Relaxed structures: F-43m YPtSb(110) on P42/mnm SnO2(100)

1 cell of YPtSb(110) on 2 of SnO2(100), with [1-10] along [010]; the film is strained by +2.4% and −2.4% in the plane and +0.3% along its normal. The learned potential PET-MAD placed the film on the substrate, for up to three pairs of terminations. DFT then relaxed up to 6 Å on each side of the interface, with the rest of the substrate held and the rest of the film rigid, and the same atoms of each slab alone.

The strained slab of F-43m YPtSb(110) alone (10 Pt, 10 Sb and 10 Y atoms), relaxed in r2SCAN+rVV10:
30
Lattice="0 4.7519 0 -6.4097 0 0 0 0 34.56" pbc="T T F"
Sb -1.83 3.284 6.676
Y -5.049 3.284 6.844
Pt -3.463 0.908 7.016
Sb -5.104 0.908 9.131
Y -1.849 0.908 9.121
Pt -0.209 3.284 9.154
Pt -3.47 0.908 11.46
Y -5.054 3.284 11.461
Sb -1.865 3.285 11.461
Sb -5.07 0.909 13.789
Y -1.849 0.908 13.789
Pt -0.265 3.284 13.789
Pt -3.47 0.908 16.117
Y -5.054 3.284 16.118
Sb -1.865 3.285 16.117
Sb -5.07 0.909 18.446
Y -1.849 0.908 18.446
Pt -0.265 3.284 18.445
Pt -3.47 0.908 20.774
Y -5.054 3.284 20.774
Sb -1.865 3.285 20.774
Sb -5.07 0.909 23.102
Y -1.849 0.908 23.103
Pt -0.265 3.284 23.102
Pt -3.431 0.909 25.436
Y -5.031 3.285 25.418
Sb -1.872 3.283 25.42
Pt -0.198 3.283 27.57
Y -1.845 0.907 27.737
Sb -5.06 0.907 27.844
